Relaxed structures from a DFT study of Ga on As's site at the As core of the 90° Shockley partial in GaAs (F-43m)

They can include metastable forms and reference structures, such as a clean host or a free molecule. Learned potentials proposed many of the starting structures, and made any amorphous part.

The defect in the dipole's cell (As287Ga289, charge -3, net moment 1 μB), relaxed in r2SCAN:
576
Lattice="19.6274 -19.6999 0.0151 21.968 19.6999 -0.0305 0 0 16.0337" pbc="T T T"
Ga 22.716 -15.994 0.01
As 22.623 -13.536 0.009
Ga 17.994 -12.712 0.012
As 10.978 -10.251 0.018
As 17.968 -10.25 0.009
As 24.882 -10.229 0.003
Ga 20.288 -9.433 0.01
As 20.325 -6.975 0.012
As 27.212 -6.977 0.003
Ga 29.52 -6.17 0.015
Ga 8.593 -6.113 0.016
Ga 15.701 -6.139 0.003
Ga 22.644 -6.148 0.01
As 8.5 -3.656 0.017
As 15.828 -3.683 0
As 22.768 -3.693 0.014
As 29.574 -3.722 0.003
Ga 3.808 -2.862 0.012
Ga 18.191 -2.87 0.008
Ga 25.096 -2.861 0.004
As 18.53 -0.427 0.009
Ga 1.106 0.416 0.018
Ga 20.858 0.413 0.001
As 35.439 2.817 -0.008
As 21.15 2.864 0.004
As 14.358 3.001 -0.005
Ga 30.59 3.622 0.048
Ga 16.643 3.748 0.005
Ga 23.491 3.693 0.002
Ga 37.738 3.702 -0.015
As 30.595 6.114 0.02
As 16.713 6.182 0.007
As 23.59 6.154 0.001
Ga 19.008 6.988 0
Ga 25.925 6.965 0.004
Ga 32.934 6.953 -0.01
As 12.133 9.416 -0.01
As 19.026 9.434 0
As 25.95 9.432 -0.002
Ga 14.439 10.191 0.019
Ga 21.323 10.263 -0.007
Ga 28.274 10.261 0.005
As 14.416 12.615 0.049
As 21.281 12.718 -0.015
As 28.245 12.728 -0.009
Ga 16.688 13.464 -0.018
Ga 23.582 13.544 -0.015
As 23.474 15.999 -0.026
Ga 31.904 -3.008 0.146
As 3.449 -0.412 0.077
Ga 7.908 0.402 0.059
Ga 13.879 0.621 0.276
As 32.494 -0.62 0.628
Ga 11.638 0.614 1.307
As 34.752 -0.624 1.757
Ga 12.175 -6.048 1.943
As 12.237 -3.565 1.853
As 10.967 2.936 1.899
Ga 8.704 7.023 1.948
As 16.979 -16.819 2.009
Ga 19.278 -15.986 2.015
As 19.169 -13.532 2.013
As 26.046 -13.5 1.991
Ga 14.463 -12.749 2.012
Ga 21.474 -12.71 2.011
As 14.464 -10.262 2.008
As 21.443 -10.255 2.01
As 28.308 -10.248 1.992
Ga 30.616 -9.485 2.005
Ga 9.815 -9.389 2.026
Ga 16.797 -9.434 2.015
Ga 23.747 -9.421 2.011
As 30.605 -7.062 2.014
As 16.838 -6.965 2.022
As 23.78 -6.972 2.011
As 9.826 -6.894 2.015
Ga 19.177 -6.152 2.018
Ga 26.09 -6.15 2.006
As 5.023 -3.665 2.024
As 19.305 -3.694 2.025
As 26.195 -3.7 2.01
Ga 35.126 -3.04 1.991
Ga 21.649 -2.86 2.015
Ga 28.517 -2.902 2.023
Ga 14.681 -2.809 1.982
As 21.964 -0.412 2.009
As 28.809 -0.447 1.978
Ga 17.495 0.406 2.036
Ga 24.331 0.412 1.972
Ga 39.29 0.426 1.976
As 4.236 2.876 2
As 17.72 2.863 2.008
As 24.645 2.864 2.001
Ga 27.033 3.647 2.005
Ga 34.139 3.559 1.992
Ga 20.028 3.692 2.01
Ga 6.49 3.76 1.962
Ga 13.211 3.823 1.972
As 20.133 6.149 2.004
As 27.093 6.128 2.004
As 34.099 6.07 1.987
As 13.271 6.24 2.004
Ga 29.439 6.942 2.034
Ga 15.58 6.98 2.014
Ga 22.445 6.98 2.005
As 15.586 9.411 2.025
As 22.476 9.441 1.999
As 29.461 9.435 2.011
Ga 17.874 10.239 2.006
Ga 24.791 10.268 2
As 17.835 12.683 2
As 24.761 12.731 1.992
Ga 20.117 13.521 1.993
Ga 27.077 13.573 1.997
As 20.009 15.973 1.979
Ga 22.285 16.814 1.978
As 21.975 19.273 1.988
Ga 32.905 -6.314 2.084
Ga 7.343 -2.787 2.063
As 15.203 -0.4 2.062
Ga 4.648 0.427 2.066
As 31.708 2.773 2.094
As 32.885 -3.902 2.165
As 7.032 -0.333 2.204
Ga 31.123 0.362 2.362
As 11.749 -0.359 3.634
Ga 11.188 -2.747 3.913
As 38.101 -0.431 3.919
Ga 35.71 0.397 3.869
Ga 9.856 3.81 3.927
As 9.847 6.24 3.944
As 20.439 -16.822 4.018
Ga 22.728 -15.99 4.022
As 15.671 -13.547 4.012
As 22.621 -13.539 4.016
Ga 17.992 -12.721 4.014
Ga 24.911 -12.71 4.01
As 10.978 -10.265 4.023
As 17.97 -10.26 4.014
As 24.872 -10.264 4.012
Ga 27.169 -9.453 4.002
Ga 13.299 -9.39 4.003
Ga 20.29 -9.438 4.014
As 20.331 -6.982 4.015
As 27.171 -7.022 4.014
As 13.319 -6.899 3.983
Ga 29.476 -6.27 4.018
Ga 15.676 -6.11 4.023
Ga 22.649 -6.147 4.014
Ga 8.671 -5.998 4.025
As 29.494 -3.859 4.03
As 36.243 -3.775 4.024
As 22.773 -3.695 4.013
As 15.772 -3.644 4.034
As 8.697 -3.489 4.03
Ga 3.784 -2.875 4.018
Ga 18.156 -2.853 4.024
Ga 25.098 -2.866 4.016
As 3.449 -0.419 4.02
As 25.382 -0.419 4.002
Ga 1.131 0.422 4
Ga 14.048 0.396 4.049
Ga 20.854 0.414 4.033
Ga 27.731 0.354 4.022
As 28.157 2.813 4.038
As 35.408 2.846 3.985
As 14.285 2.869 3.959
As 21.158 2.866 4.011
As 7.572 3.003 3.991
Ga 16.585 3.676 4.005
Ga 23.5 3.693 4.007
Ga 37.738 3.689 3.974
As 16.687 6.129 4.013
As 23.6 6.159 4.005
Ga 32.934 6.935 4.001
Ga 12.139 7.026 4.005
Ga 18.988 6.956 4.008
Ga 25.935 6.979 4.004
As 12.131 9.45 4.01
As 19.016 9.408 4.005
As 25.971 9.455 3.999
Ga 14.443 10.2 4.035
Ga 21.313 10.246 4.004
Ga 28.3 10.307 4.003
As 21.275 12.702 3.997
As 28.304 12.793 3.995
Ga 16.689 13.48 4.012
Ga 23.574 13.531 3.994
As 23.459 15.986 3.985
Ga 18.853 16.815 3.976
As 18.505 -0.41 4.083
Ga 30.576 3.582 4.11
As 30.596 6.085 4.059
As 14.423 12.623 4.067
Ga 31.753 -3.028 4.158
Ga 8.07 0.614 4.291
As 31.337 -0.665 4.565
Ga 10.307 0.605 5.329
As 28.914 -0.526 5.947
As 34.843 -0.478 5.936
Ga 39.252 0.414 5.936
As 10.94 2.927 5.907
As 16.954 -16.827 6.015
Ga 19.263 -15.998 6.02
As 19.159 -13.54 6.022
As 26.045 -13.497 6.028
Ga 14.495 -12.712 6.016
Ga 21.466 -12.719 6.021
As 21.434 -10.263 6.021
As 14.479 -10.239 6.004
As 28.312 -10.25 6.005
Ga 30.614 -9.463 6.029
Ga 9.815 -9.392 6.025
Ga 16.81 -9.427 6.016
Ga 23.737 -9.43 6.014
As 16.85 -6.967 6.011
As 23.765 -6.983 6.021
As 30.606 -7.039 6.037
As 9.825 -6.898 6.026
Ga 19.186 -6.154 6.016
Ga 26.073 -6.17 6.021
Ga 12.171 -6.051 6.007
As 5 -3.696 6.013
As 19.313 -3.701 6.013
As 26.157 -3.73 6.029
As 12.224 -3.563 6.006
Ga 21.653 -2.868 6.016
Ga 28.451 -2.906 6.012
Ga 35.082 -2.942 6.011
Ga 7.304 -2.808 6.014
As 21.969 -0.421 6.021
Ga 24.296 0.42 6.011
As 4.233 2.881 6.015
As 17.697 2.858 6.017
As 24.629 2.872 6.018
Ga 13.232 3.716 5.973
Ga 20.02 3.679 6.012
Ga 27 3.682 6.024
Ga 34.211 3.662 6.027
Ga 6.497 3.763 6.021
As 20.128 6.141 6.013
As 34.146 6.138 6.005
As 13.258 6.164 5.992
As 27.08 6.154 6.015
Ga 8.71 7.015 5.966
Ga 15.561 6.953 6.016
Ga 22.443 6.968 6.009
Ga 29.422 6.975 6.031
As 15.581 9.39 6.031
As 22.473 9.429 6.007
As 29.454 9.456 6.011
Ga 17.873 10.218 6.009
Ga 24.788 10.253 6.004
As 17.843 12.662 6.005
As 24.753 12.714 5.997
Ga 20.117 13.527 5.999
Ga 27.066 13.549 5.995
As 20.011 15.984 5.986
Ga 22.288 16.825 5.989
As 21.983 19.286 5.971
Ga 32.904 -6.272 6.082
As 32.867 -3.848 6.144
Ga 14.635 -2.781 6.06
As 6.752 -0.397 6.096
Ga 4.473 0.418 6.057
Ga 17.313 0.415 6.079
As 31.894 2.785 6.121
As 14.919 -0.331 6.202
Ga 32.571 0.378 6.363
As 10.198 -0.384 7.638
Ga 10.812 -2.772 7.913
Ga 27.766 0.364 7.939
Ga 35.934 0.38 7.913
Ga 9.872 3.777 7.928
As 20.428 -16.824 8.027
Ga 22.717 -15.994 8.028
As 15.674 -13.533 8.025
As 22.622 -13.536 8.026
Ga 17.993 -12.713 8.027
Ga 24.904 -12.672 8.019
As 10.976 -10.251 8.032
As 17.965 -10.251 8.026
As 24.88 -10.231 8.02
Ga 13.308 -9.417 8.012
Ga 20.285 -9.435 8.025
Ga 27.185 -9.423 8.009
As 20.319 -6.979 8.027
As 27.205 -6.982 8.023
As 13.35 -6.942 7.99
Ga 22.637 -6.152 8.026
Ga 29.511 -6.179 8.04
Ga 8.594 -6.113 8.032
Ga 15.699 -6.14 8.019
As 36.232 -3.797 7.998
As 8.501 -3.655 8.033
As 15.826 -3.685 8.015
As 22.752 -3.699 8.029
As 29.552 -3.737 8.036
Ga 3.81 -2.863 8.03
Ga 18.188 -2.872 8.022
Ga 25.073 -2.863 8.026
As 18.522 -0.429 8.022
As 25.386 -0.421 8.007
As 38.238 -0.439 7.978
Ga 1.111 0.416 8.04
Ga 20.845 0.414 8.01
As 28.165 2.826 8.01
As 35.436 2.823 8.018
As 7.629 2.883 8.001
As 21.147 2.863 8.02
As 14.359 3 8.011
Ga 16.645 3.746 8.021
Ga 23.488 3.693 8.023
Ga 37.739 3.704 8.001
As 30.591 6.108 8.021
As 9.841 6.209 7.963
As 16.715 6.18 8.023
As 23.589 6.154 8.019
Ga 12.14 6.988 7.993
Ga 19.01 6.985 8.018
Ga 25.923 6.968 8.023
Ga 32.928 6.953 8.008
As 12.134 9.415 8.003
As 19.028 9.432 8.018
As 25.95 9.434 8.015
Ga 14.436 10.199 8.032
Ga 21.325 10.26 8.01
Ga 28.275 10.261 8.021
As 21.284 12.716 8.004
As 28.246 12.728 8.007
Ga 16.687 13.465 8.001
Ga 23.584 13.542 8.002
As 23.477 15.998 7.993
Ga 18.848 16.796 7.995
As 3.453 -0.412 8.096
Ga 7.909 0.402 8.075
Ga 30.572 3.611 8.072
As 14.41 12.627 8.064
Ga 31.864 -3.001 8.211
Ga 13.883 0.62 8.291
As 32.358 -0.597 8.675
Ga 11.64 0.614 9.323
As 34.668 -0.62 9.743
As 12.237 -3.565 9.87
As 10.968 2.935 9.915
As 16.975 -16.818 10.026
Ga 19.275 -15.987 10.032
As 19.166 -13.533 10.029
As 26.045 -13.503 10.007
Ga 14.463 -12.74 10.03
Ga 21.471 -12.713 10.028
As 14.465 -10.256 10.024
As 21.438 -10.259 10.026
As 28.305 -10.255 10.008
Ga 30.615 -9.495 10.019
Ga 9.815 -9.388 10.042
Ga 16.797 -9.432 10.032
Ga 23.74 -9.427 10.027
As 30.601 -7.078 10.029
As 16.836 -6.964 10.038
As 23.769 -6.979 10.027
As 9.827 -6.893 10.031
Ga 19.173 -6.154 10.034
Ga 26.077 -6.16 10.026
Ga 12.175 -6.047 9.96
As 5.026 -3.667 10.041
As 19.295 -3.697 10.042
As 26.171 -3.713 10.024
Ga 35.074 -3.038 10.005
Ga 21.635 -2.864 10.032
Ga 14.681 -2.809 9.999
As 28.78 -0.461 9.971
As 21.915 -0.414 10.033
Ga 24.259 0.418 10.002
Ga 39.282 0.426 9.995
As 4.236 2.874 10.017
As 17.719 2.862 10.025
As 24.637 2.865 10.023
Ga 34.12 3.582 10.009
Ga 20.027 3.689 10.028
Ga 27.028 3.657 10.034
Ga 6.489 3.758 9.979
Ga 13.212 3.823 9.989
As 20.134 6.147 10.023
As 27.09 6.136 10.025
As 34.103 6.087 10.004
As 13.271 6.24 10.02
Ga 29.441 6.937 10.046
Ga 8.703 7.018 9.964
Ga 15.579 6.982 10.027
Ga 22.445 6.979 10.023
As 15.585 9.413 10.037
As 22.477 9.44 10.017
As 29.462 9.432 10.024
Ga 17.873 10.239 10.022
Ga 24.791 10.268 10.017
As 17.833 12.683 10.018
As 24.763 12.731 10.01
Ga 20.115 13.521 10.009
Ga 27.079 13.572 10.015
As 20.009 15.973 9.997
Ga 22.285 16.814 9.995
As 21.969 19.272 10.004
Ga 32.894 -6.304 10.102
Ga 28.484 -2.905 10.053
Ga 7.345 -2.788 10.08
As 15.204 -0.4 10.081
Ga 4.651 0.426 10.083
Ga 17.496 0.405 10.055
As 31.713 2.799 10.087
As 32.841 -3.901 10.22
As 7.034 -0.334 10.221
Ga 31.075 0.401 10.54
As 11.75 -0.358 11.652
Ga 11.189 -2.747 11.931
As 38.073 -0.43 11.923
Ga 35.666 0.394 11.885
Ga 9.857 3.808 11.944
As 20.435 -16.825 12.034
Ga 22.725 -15.995 12.039
As 15.67 -13.546 12.028
As 22.615 -13.545 12.033
Ga 17.989 -12.722 12.031
Ga 24.905 -12.72 12.027
As 10.98 -10.257 12.039
As 17.968 -10.261 12.031
As 24.861 -10.278 12.028
Ga 27.156 -9.474 12.018
Ga 13.3 -9.385 12.021
Ga 20.287 -9.441 12.031
As 27.151 -7.051 12.028
As 20.326 -6.985 12.032
As 13.32 -6.895 12
Ga 29.453 -6.306 12.029
Ga 22.641 -6.152 12.03
Ga 15.677 -6.109 12.041
Ga 8.672 -5.998 12.042
As 29.477 -3.916 12.027
As 36.227 -3.765 12.03
As 22.759 -3.701 12.029
As 8.698 -3.489 12.048
Ga 3.785 -2.876 12.034
Ga 18.155 -2.853 12.045
Ga 25.08 -2.873 12.027
As 3.448 -0.42 12.036
As 25.338 -0.424 12.005
Ga 27.676 0.344 11.98
Ga 1.13 0.42 12.014
As 28.171 2.802 12.047
As 14.284 2.87 11.977
As 21.155 2.866 12.032
As 35.395 2.851 11.995
As 7.572 3.002 12.008
Ga 16.584 3.677 12.023
Ga 23.497 3.695 12.026
Ga 37.726 3.688 11.989
As 16.686 6.13 12.028
As 9.846 6.238 11.961
As 23.601 6.161 12.025
Ga 32.934 6.945 12.018
Ga 12.138 7.025 12.022
Ga 18.987 6.955 12.025
Ga 25.935 6.984 12.024
As 12.129 9.447 12.027
As 19.015 9.408 12.021
As 25.972 9.458 12.019
Ga 14.442 10.198 12.047
Ga 21.312 10.246 12.021
Ga 28.303 10.302 12.02
As 21.274 12.702 12.013
As 28.306 12.789 12.012
Ga 16.68 13.489 12.024
Ga 23.573 13.531 12.011
As 23.459 15.985 12.001
Ga 18.839 16.818 11.986
As 15.771 -3.643 12.053
As 18.497 -0.41 12.11
Ga 14.049 0.396 12.068
Ga 20.842 0.415 12.068
Ga 30.605 3.589 12.127
As 30.597 6.093 12.073
As 14.42 12.618 12.077
Ga 31.683 -2.94 12.187
Ga 8.071 0.614 12.308
Ga 31.186 -0.638 12.737
Ga 10.308 0.605 13.347
As 28.884 -0.591 13.855
Ga 39.241 0.411 13.94
As 10.94 2.927 13.925
As 16.948 -16.828 14.028
Ga 19.257 -16.001 14.035
As 19.156 -13.543 14.039
As 26.044 -13.5 14.045
Ga 14.503 -12.698 14.032
Ga 21.463 -12.723 14.039
As 21.429 -10.268 14.038
As 28.31 -10.254 14.022
As 14.485 -10.228 14.022
Ga 30.612 -9.465 14.048
Ga 9.815 -9.391 14.043
Ga 16.814 -9.421 14.033
Ga 23.731 -9.439 14.031
As 16.854 -6.962 14.03
As 23.755 -6.993 14.037
As 30.607 -7.045 14.05
As 9.825 -6.898 14.044
Ga 19.189 -6.151 14.035
Ga 26.062 -6.19 14.033
Ga 12.171 -6.05 14.025
As 26.137 -3.754 14.037
As 5 -3.697 14.03
As 19.316 -3.698 14.034
As 12.224 -3.563 14.024
Ga 28.432 -2.964 13.995
Ga 21.657 -2.866 14.038
Ga 35.062 -2.936 14.019
Ga 7.304 -2.808 14.031
As 34.81 -0.475 13.955
As 21.98 -0.42 14.048
Ga 24.313 0.419 14.035
As 4.232 2.88 14.031
As 17.696 2.86 14.036
As 24.634 2.872 14.033
Ga 13.232 3.717 13.991
Ga 20.018 3.681 14.031
Ga 27.008 3.677 14.02
Ga 34.215 3.687 14.044
Ga 6.496 3.761 14.038
As 20.127 6.142 14.03
As 13.257 6.165 14.01
As 27.084 6.151 14.031
As 34.159 6.159 14.019
Ga 8.709 7.011 13.983
Ga 15.56 6.954 14.032
Ga 22.442 6.97 14.027
Ga 29.427 6.971 14.049
As 15.579 9.39 14.046
As 22.472 9.431 14.024
As 29.456 9.454 14.032
Ga 17.87 10.221 14.024
Ga 24.788 10.255 14.022
As 17.838 12.665 14.015
As 24.752 12.716 14.015
Ga 20.113 13.528 14.012
Ga 27.066 13.548 14.011
As 20.007 15.985 13.994
Ga 22.285 16.825 14.001
As 21.976 19.286 13.98
Ga 32.91 -6.283 14.1
As 32.86 -3.875 14.117
Ga 14.635 -2.78 14.079
As 6.751 -0.398 14.112
Ga 4.471 0.417 14.073
Ga 17.311 0.416 14.104
As 14.917 -0.331 14.223
As 31.916 2.829 14.154
Ga 32.507 0.379 14.4
As 10.197 -0.384 15.655
Ga 10.811 -2.772 15.931
Ga 27.886 0.363 15.907
Ga 35.948 0.373 15.907
Ga 9.871 3.777 15.945
As 20.426 -16.825 16.042
As 15.676 -13.534 16.041
Ga 24.905 -12.671 16.036
Ga 13.31 -9.415 16.03
Ga 27.188 -9.419 16.025
As 13.352 -6.94 16.008
As 36.236 -3.799 15.999
As 25.479 -0.42 16
As 38.251 -0.442 15.991
As 28.187 2.829 16.008
As 7.628 2.883 16.018
As 9.841 6.209 15.982
Ga 12.139 6.989 16.013
Ga 18.851 16.793 16.005
